Relaxed structures from a DFT study of the gas-phase ligand exchange GaF3 + SiH3N(CH3)2 → Ga(N(CH3)2)F2 + SiH3F

They can include metastable forms and fragments. Learned potentials proposed many of the starting structures.

A free molecule (2 C, 2 F, 1 Ga, 6 H and 1 N atoms, singlet), relaxed in ωB97X-D3(BJ):
12
pbc="F F F"
Ga -1.267 -0.474 1.208
C -0.211 1.071 -0.935
H -1.204 1.527 -0.809
H -0.134 0.704 -1.976
H 0.548 1.865 -0.801
N -0.018 -0.007 0.017
C 1.268 -0.676 -0.071
H 1.416 -1.127 -1.07
H 2.1 0.031 0.106
H 1.339 -1.48 0.677
F -2.811 0.337 1.301
F -1.027 -1.772 2.351

The reactants' complex (2 C, 3 F, 1 Ga, 9 H, 1 N and 1 Si atoms, singlet), relaxed in ωB97X-D3(BJ):
17
pbc="F F F"
Ga -1.332 -1.189 0.632
F -2.58 -1.213 -0.616
F -1.71 -0.316 2.126
F -0.44 -2.696 0.85
C -0.646 1.2 -0.797
H -1.268 0.809 -1.613
H -1.297 1.707 -0.072
H 0.083 1.922 -1.202
N 0.056 0.074 -0.129
C 0.881 -0.688 -1.1
H 1.623 -0.028 -1.576
H 1.392 -1.511 -0.581
H 0.229 -1.119 -1.875
Si 1.055 0.654 1.256
H 0.283 1.672 1.989
H 2.268 1.257 0.646
H 1.403 -0.533 2.061
